Relaxed structures: P42/mnm CoGa3(111) on Fm-3m PtIn2(111)

1 cell of CoGa3(111) on 4 of PtIn2(111), with [10-1] along [10-1]; the film is strained by +3.7% and +1.5% in the plane and −1.3% along its normal. The learned potential PET-MAD placed the film on the substrate, for up to three pairs of terminations. DFT then relaxed up to 6 Å on each side of the interface, with the rest of the substrate held and the rest of the film rigid, and the same atoms of each slab alone.

The interface (16 Co, 48 Ga, 32 In and 16 Pt atoms), relaxed in r2SCAN+rVV10:
112
Lattice="9.0322 0 0 -4.5161 7.8221 0 0 0 40.96" pbc="T T F"
In 0.005 2.608 6.609
In 4.521 2.608 6.609
In -2.253 6.519 6.609
In 2.264 6.519 6.609
Pt 0.005 0 7.445
Pt 4.522 0 7.445
Pt -2.253 3.911 7.445
Pt 2.264 3.911 7.445
In 2.263 1.305 8.371
In 6.779 1.305 8.371
In 0.005 5.216 8.371
In 4.521 5.216 8.371
In 0.003 0.002 10.211
In 4.519 0.002 10.211
In -2.255 3.913 10.211
In 2.261 3.913 10.211
Pt 2.258 1.304 11.127
Pt 6.774 1.304 11.127
Pt 0 5.215 11.127
Pt 4.516 5.215 11.127
In 0 2.607 12.049
In 4.516 2.607 12.049
In -2.258 6.519 12.049
In 2.258 6.519 12.049
In 2.258 1.304 13.893
In 6.774 1.304 13.893
In 0 5.215 13.893
In 4.516 5.215 13.893
Pt -0.039 2.616 14.829
Pt 4.531 2.623 14.785
Pt -2.28 6.503 14.825
Pt 2.264 6.531 14.807
In 4.47 0.025 15.678
In 2.244 3.898 15.674
In 6.75 3.92 15.68
In 0.006 0.026 15.821
In 4.721 2.728 17.549
In 2.28 6.542 17.515
In -0.287 2.75 17.616
In -2.277 6.23 17.614
Pt 2.181 3.932 18.367
Pt -0.044 7.783 18.375
In 2.23 1.326 18.479
Pt 4.472 7.82 18.638
Pt -2.26 3.935 19.241
In 6.597 1.156 19.422
In 4.274 5.186 19.412
In 0.156 5.328 19.451
Ga -0.052 1.557 20.827
Ga -3.18 6.992 20.824
Co 2.341 1.343 21.042
Ga 1.851 3.686 21.085
Ga -0.396 7.585 21.096
Ga 4.413 2.546 21.285
Co 6.843 2.341 21.671
Ga -1.205 4.537 21.731
Co 5.422 4.757 21.668
Co 0.851 5.715 22.186
Ga 6.452 0.104 22.401
Ga 3.296 5.532 22.401
Ga 1.94 1.132 23.234
Ga -0.676 2.266 23.363
Ga -2.91 6.11 23.366
Ga 5.734 3.316 23.545
Ga 1.15 4.258 24.071
Ga -0.266 6.668 24.08
Co 2.232 6.515 24.435
Ga 4.251 7.681 24.86
Ga 6.012 0.87 25.092
Co 0.788 2.104 25.143
Ga 3.753 4.784 25.104
Co -2.301 7.478 25.131
Ga 3.24 1.888 25.435
Co 5.259 3.035 25.798
Ga -1.287 2.957 26.002
Ga -2.671 5.286 26.026
Ga 1.796 6.286 26.725
Ga 1.439 3.44 26.902
Ga -0.823 7.366 26.901
Ga 1.068 0.595 27.072
Ga 5.54 1.61 27.779
Ga 4.164 3.95 27.793
Co 6.653 3.848 27.992
Ga -0.368 4.993 28.443
Ga -0.864 2.121 28.675
Co 2.096 4.814 28.665
Ga -3.129 6.024 28.676
Co 0.681 7.237 28.678
Ga 3.14 7.065 28.9
Co 0.644 0.384 29.359
Ga 3.123 0.217 29.685
Ga 1.733 2.62 29.687
Ga 6.274 3.631 30.275
Ga 5.788 0.815 30.42
Ga 3.605 4.632 30.404
Ga 1.015 5.797 30.596
Ga -0.498 1.33 31.322
Ga -3.625 6.744 31.319
Co 1.995 1.167 31.644
Co 6.457 2.175 32.153
Ga 4.013 2.334 32.153
Co 5.102 4.524 32.153
Ga 1.236 3.299 32.525
Ga -1.05 7.268 32.521
Ga -1.399 4.415 32.554
Co 0.66 5.609 32.803
Ga 3.023 5.39 33.01
Ga 1.641 7.769 33.025
Ga 0.946 0.561 33.739
Ga 7.917 1.925 34.071
Ga -3.406 5.917 34.067
Ga 5.736 3.326 34.383

The strained slab of P42/mnm CoGa3(111) alone (16 Co and 48 Ga atoms), relaxed in r2SCAN+rVV10:
64
Lattice="9.0322 0 0 -4.5161 7.8221 0 0 0 26.88" pbc="T T F"
Ga -0.156 1.602 6.622
Ga -3.233 6.897 6.621
Co 2.203 1.272 6.845
Ga 4.347 2.53 6.933
Ga 1.682 3.606 7.098
Ga -0.551 7.486 7.079
Ga -1.15 4.558 7.349
Co 6.807 2.383 7.519
Co 5.468 4.717 7.518
Ga 6.452 0.104 8.05
Ga 3.306 5.529 8.045
Co 0.844 5.716 8.047
Ga 1.902 1.11 9.037
Ga -0.683 2.276 9.187
Ga -2.861 6.101 9.18
Ga 5.631 3.264 9.343
Ga 1.146 4.277 9.94
Ga -0.243 6.668 9.959
Co 2.238 6.518 10.243
Ga 4.241 7.666 10.692
Ga 6.032 0.878 10.856
Ga 3.764 4.796 10.859
Co 0.784 2.089 10.975
Co -2.319 7.483 10.967
Ga 3.225 1.881 11.272
Co 5.244 3.033 11.617
Ga -1.293 2.954 11.825
Ga -2.677 5.283 11.849
Ga 1.79 6.284 12.548
Ga 1.433 3.438 12.725
Ga -0.829 7.363 12.723
Ga 1.062 0.592 12.895
Ga 5.534 1.607 13.602
Ga 4.158 3.948 13.616
Co 6.647 3.845 13.815
Ga -0.374 4.99 14.266
Ga -0.87 2.119 14.498
Co 2.09 4.811 14.488
Ga -3.135 6.022 14.499
Co 0.675 7.235 14.501
Ga 3.134 7.062 14.723
Co 0.638 0.381 15.181
Ga 3.117 0.214 15.508
Ga 1.727 2.617 15.51
Ga 6.268 3.628 16.098
Ga 5.782 0.813 16.242
Ga 3.599 4.63 16.227
Ga 1.009 5.794 16.418
Ga -0.504 1.328 17.145
Ga -3.631 6.742 17.141
Co 1.989 1.165 17.467
Co 6.451 2.173 17.975
Ga 4.007 2.332 17.975
Co 5.096 4.521 17.975
Ga 1.23 3.297 18.348
Ga -1.056 7.265 18.344
Ga -1.405 4.412 18.376
Co 0.654 5.607 18.626
Ga 3.017 5.388 18.833
Ga 1.635 7.766 18.848
Ga 0.94 0.559 19.561
Ga 7.911 1.922 19.894
Ga -3.412 5.914 19.89
Ga 5.73 3.323 20.206

The interface (16 Co, 48 Ga, 32 In and 16 Pt atoms), relaxed in r2SCAN+rVV10:
112
Lattice="9.0322 0 0 -4.5161 7.8221 0 0 0 40.32" pbc="T T F"
In 0.005 2.608 6.503
In 4.521 2.608 6.503
In -2.253 6.519 6.503
In 2.264 6.519 6.503
Pt 0.005 0 7.339
Pt 4.522 0 7.339
Pt -2.253 3.911 7.339
Pt 2.264 3.911 7.339
In 2.263 1.305 8.265
In 6.779 1.305 8.265
In 0.005 5.216 8.265
In 4.521 5.216 8.265
In 0.003 0.002 10.105
In 4.519 0.002 10.105
In -2.255 3.913 10.105
In 2.261 3.913 10.105
Pt 2.258 1.304 11.021
Pt 6.774 1.304 11.021
Pt 0 5.215 11.021
Pt 4.516 5.215 11.021
In 0 2.607 11.943
In 4.516 2.607 11.943
In -2.258 6.519 11.943
In 2.258 6.519 11.943
In 2.258 1.304 13.787
In 6.774 1.304 13.787
In 0 5.215 13.787
In 4.516 5.215 13.787
Pt -2.263 6.477 14.638
Pt 2.254 6.498 14.679
Pt -0.019 2.642 14.753
Pt 4.518 2.64 14.758
In 2.24 3.921 15.546
In 4.487 0.008 15.573
In 9.022 0.01 15.571
In 6.761 3.906 15.809
In 2.246 6.332 17.427
In -2.282 6.502 17.363
In 0.231 2.739 17.546
In 4.243 2.733 17.537
Pt -0.025 7.789 18.252
Pt 4.514 7.806 18.255
In 6.754 1.372 18.398
Pt -2.252 4.09 18.673
Pt 2.254 3.66 19.27
In 2.249 0.971 19.42
In 0.172 5.356 19.423
In 4.341 5.357 19.409
Ga -0.328 0.603 20.596
Ga 4.786 0.591 20.609
Ga 6.752 2.629 20.784
Ga -2.269 5.34 20.886
Ga 0.847 3.118 21.485
Ga 3.654 3.109 21.497
Co 2.262 5.095 21.799
Ga 0.015 5.774 22.311
Ga 4.486 5.77 22.329
Ga 2.234 7.465 22.267
Co -0.837 1.728 22.544
Co 5.343 1.728 22.55
Ga 6.774 3.701 23.118
Co -2.26 6.096 23.13
Ga 0.914 0.332 23.325
Ga 3.592 0.342 23.328
Ga 2.259 4.703 24.067
Ga 0.07 2.946 24.269
Ga 4.446 2.954 24.269
Ga 6.776 1.151 24.436
Ga -0.865 5.595 25.071
Ga 5.366 5.602 25.064
Co -2.258 7.65 25.363
Ga 2.249 2.16 25.822
Ga -0.001 0.299 26.046
Ga 4.511 0.308 26.046
Co 0.853 4.205 26.049
Co 3.659 4.219 26.036
Ga 2.232 6.248 26.271
Co 6.774 0.745 26.724
Ga 5.383 2.827 26.942
Ga -0.94 2.861 26.918
Ga -2.282 7.196 27.641
Ga 0.004 5.463 27.818
Ga 4.506 5.468 27.816
Ga 2.282 3.719 27.988
Ga 5.441 0.257 28.709
Ga 8.156 0.278 28.695
Co 6.774 2.361 28.908
Ga -2.258 4.671 29.306
Ga 0.007 2.785 29.64
Co -3.659 6.689 29.568
Co -0.854 6.695 29.561
Ga 4.513 2.773 29.653
Ga 2.266 0.91 29.866
Co 2.26 3.228 30.281
Ga 0.861 5.281 30.587
Ga 3.648 5.29 30.584
Ga 6.778 1.922 31.173
Ga -0.028 0.107 31.315
Ga 4.56 0.105 31.309
Ga -2.249 6.176 31.501
Ga 0.875 2.778 32.446
Ga 3.643 2.777 32.448
Co 2.258 4.829 32.5
Co 5.437 1.333 33.008
Co 8.112 1.334 33.007
Ga 2.26 7.138 33.121
Ga 0.032 5.178 33.414
Ga 4.481 5.185 33.412
Ga 6.777 3.402 33.548
Co -2.26 5.859 33.717
Ga -3.682 7.798 33.874
Ga -0.836 7.796 33.861

The strained slab of P42/mnm CoGa3(111) alone (16 Co and 48 Ga atoms), relaxed in r2SCAN+rVV10:
64
Lattice="9.0322 0 0 -4.5161 7.8221 0 0 0 26.88" pbc="T T F"
Ga 6.772 1.606 6.767
Ga 4.506 0.534 6.942
Ga 0.018 0.551 6.936
Ga -2.26 7.414 7.274
Ga 0.919 3.058 8.033
Ga 3.584 3.053 8.048
Co 2.254 5.019 8.25
Ga -0.028 5.642 8.478
Ga 4.539 5.657 8.46
Ga 2.243 7.358 8.607
Co -0.887 1.704 8.856
Co 5.406 1.721 8.855
Ga 6.79 3.74 8.882
Co -2.255 6.093 9.318
Ga 0.849 0.311 9.737
Ga 3.662 0.33 9.734
Ga 2.252 4.632 10.455
Ga -0.057 2.969 10.617
Ga 4.582 3.01 10.599
Ga 6.774 1.169 10.77
Ga -0.903 5.56 11.365
Ga 5.4 5.569 11.353
Co -2.256 7.63 11.68
Ga 2.247 2.146 12.104
Ga -0.002 0.263 12.384
Ga 4.51 0.273 12.384
Co 0.852 4.169 12.386
Co 3.659 4.183 12.373
Ga 2.231 6.212 12.608
Co 6.773 0.709 13.061
Ga -0.941 2.825 13.256
Ga 5.382 2.791 13.28
Ga -2.283 7.16 13.979
Ga 0.003 5.427 14.156
Ga 4.506 5.432 14.154
Ga 2.282 3.684 14.326
Ga 5.441 0.221 15.047
Ga 8.156 0.242 15.033
Co 6.774 2.325 15.246
Ga -2.259 4.635 15.644
Co -3.659 6.653 15.906
Co -0.854 6.66 15.899
Ga 0.006 2.749 15.977
Ga 4.513 2.737 15.991
Ga 2.266 0.874 16.204
Co 2.26 3.192 16.619
Ga 0.86 5.245 16.924
Ga 3.647 5.254 16.922
Ga 6.777 1.886 17.511
Ga 4.56 0.069 17.646
Ga -0.029 0.071 17.653
Ga -2.25 6.14 17.839
Ga 0.875 2.742 18.784
Ga 3.642 2.741 18.786
Co 2.258 4.793 18.837
Co 5.436 1.297 19.346
Co 8.112 1.298 19.345
Ga 2.259 7.102 19.459
Ga 0.031 5.142 19.752
Ga 4.48 5.149 19.75
Ga 6.777 3.366 19.886
Co -2.26 5.823 20.055
Ga -3.683 7.763 20.212
Ga -0.837 7.76 20.199

The interface (16 Co, 48 Ga, 32 In and 16 Pt atoms), relaxed in r2SCAN+rVV10:
112
Lattice="9.0322 0 0 -4.5161 7.8221 0 0 0 40.96" pbc="T T F"
In 0.005 2.608 6.574
In 4.521 2.608 6.574
In -2.253 6.519 6.574
In 2.264 6.519 6.574
Pt 0.005 0 7.41
Pt 4.522 0 7.41
Pt -2.253 3.911 7.41
Pt 2.264 3.911 7.41
In 2.263 1.305 8.335
In 6.779 1.305 8.335
In 0.005 5.216 8.335
In 4.521 5.216 8.335
In 0.003 0.002 10.175
In 4.519 0.002 10.175
In -2.255 3.913 10.175
In 2.261 3.913 10.175
Pt 2.258 1.304 11.092
Pt 6.774 1.304 11.092
Pt 0 5.215 11.092
Pt 4.516 5.215 11.092
In 0 2.607 12.014
In 4.516 2.607 12.014
In -2.258 6.519 12.014
In 2.258 6.519 12.014
In 2.258 1.304 13.857
In 6.774 1.304 13.857
In 0 5.215 13.857
In 4.516 5.215 13.857
Pt -0.015 2.624 14.738
Pt 4.497 2.648 14.801
Pt -2.241 6.5 14.776
Pt 2.238 6.512 14.768
In 4.51 7.805 15.645
In 4.497 0.041 15.685
In 2.223 3.924 15.766
In 6.764 3.921 15.78
In -0.03 2.58 17.427
In 4.528 2.708 17.54
In 2.186 6.461 17.52
In -2.142 6.413 17.55
Pt 4.514 7.631 18.316
Pt 4.513 0.119 18.425
Pt 2.124 3.924 18.647
Pt -2.019 3.97 18.838
In 2.185 1.2 19.214
In 6.739 1.336 19.255
In 4.58 5.108 19.328
In 0.233 5.703 19.803
Ga 0.108 2.952 20.274
Ga -0.073 0.164 20.711
Ga 4.307 0.979 21.051
Ga 2.92 3.4 21.11
Co 5.379 3.32 21.429
Ga -1.72 4.673 21.564
Ga 6.967 1.666 22.114
Co 0.854 4.284 22.119
Ga 4.704 5.482 22.174
Co -0.492 6.654 22.18
Ga 1.882 6.489 22.365
Ga -2.597 7.52 22.842
Co 3.881 7.633 22.887
Ga 0.556 2.075 22.983
Ga 5.019 3.066 23.69
Ga 4.623 0.255 23.839
Ga 2.408 4.129 23.805
Ga -0.303 5.173 24.016
Ga 7.327 0.762 24.777
Ga 4.197 6.221 24.788
Co 0.815 0.636 24.964
Ga 2.802 1.79 25.4
Co 5.256 1.594 25.632
Ga 0.075 2.811 25.632
Co 3.85 4.007 25.64
Ga -2.185 6.715 25.57
Ga 6.3 3.819 25.941
Co -0.714 4.967 26.319
Ga 1.778 4.883 26.514
Ga 0.394 7.212 26.538
Ga 0.345 0.39 27.237
Ga 6.758 1.469 27.412
Ga 4.504 5.366 27.414
Ga 4.133 2.521 27.584
Ga -0.427 3.536 28.291
Ga -1.803 5.876 28.305
Co 0.685 5.774 28.504
Ga 2.697 6.919 28.955
Ga 4.442 0.116 29.215
Co 8.241 1.33 29.175
Ga 2.201 4.032 29.167
Co 5.142 6.72 29.157
Ga 1.675 1.128 29.462
Co 3.699 2.287 29.877
Ga 6.176 2.126 30.192
Ga 4.782 4.535 30.194
Ga 0.301 5.529 30.779
Ga -0.194 2.706 30.938
Ga -2.388 6.532 30.9
Ga 4.032 7.68 31.107
Ga 2.552 3.241 31.796
Ga 3.928 0.832 31.918
Co 5.069 3.107 32.133
Co -0.886 6.435 32.597
Co 0.464 4.077 32.669
Ga -1.961 4.294 32.704
Ga 6.493 1.334 33.019
Ga 4.225 5.238 33.044
Ga 1.51 6.389 33.175
Co 3.695 7.528 33.32
Ga -2.923 7.314 33.468
Ga 0.102 1.876 33.556
Ga 4.103 2.535 34.215
Ga 1.952 3.829 34.427

The strained slab of P42/mnm CoGa3(111) alone (16 Co and 48 Ga atoms), relaxed in r2SCAN+rVV10:
64
Lattice="9.0322 0 0 -4.5161 7.8221 0 0 0 28" pbc="T T F"
Ga 0.225 2.952 6.972
Ga 0.558 0.46 7.191
Ga 4.343 1.032 7.912
Ga 2.977 3.518 7.862
Co 5.318 3.25 8.102
Ga -1.647 4.632 8.231
Ga 7.074 1.673 8.3
Ga 4.78 5.541 8.359
Co 0.901 4.303 8.728
Ga 1.912 6.527 8.675
Co -0.462 6.681 8.825
Co 3.961 7.667 9.231
Ga -2.553 7.491 9.482
Ga 0.581 2.104 9.633
Ga 5.029 3.046 10.311
Ga 4.758 0.183 10.502
Ga 2.429 4.235 10.455
Ga -0.263 5.176 10.626
Ga 7.375 0.812 11.189
Ga 4.247 6.224 11.197
Co 0.824 0.614 11.537
Ga 2.834 1.791 11.977
Co 5.305 1.588 12.243
Ga 0.077 2.799 12.224
Co 3.898 4.034 12.232
Ga -2.17 6.707 12.181
Ga 6.337 3.819 12.54
Co -0.677 4.968 12.914
Ga 1.815 4.884 13.109
Ga 0.431 7.213 13.133
Ga 0.382 0.391 13.832
Ga 6.795 1.471 14.007
Ga 4.54 5.367 14.009
Ga 4.169 2.522 14.179
Ga -0.39 3.537 14.886
Ga -1.766 5.877 14.9
Co 0.722 5.775 15.099
Ga 2.734 6.92 15.55
Ga 4.478 0.117 15.81
Co -0.754 1.332 15.77
Ga 2.238 4.033 15.762
Co -3.853 6.721 15.752
Ga 1.712 1.129 16.057
Co 3.736 2.288 16.472
Ga 6.212 2.127 16.787
Ga 4.819 4.536 16.789
Ga 0.338 5.53 17.374
Ga -0.157 2.707 17.534
Ga -2.351 6.533 17.495
Ga 4.069 7.682 17.702
Ga 2.589 3.242 18.391
Ga 3.964 0.833 18.513
Co 5.106 3.108 18.728
Co -0.85 6.436 19.192
Co 0.5 4.078 19.264
Ga -1.924 4.295 19.299
Ga 6.53 1.335 19.614
Ga 4.262 5.24 19.64
Ga 1.547 6.39 19.77
Co 3.732 7.53 19.915
Ga -2.886 7.315 20.063
Ga 0.139 1.877 20.151
Ga 4.14 2.536 20.81
Ga 1.989 3.83 21.022
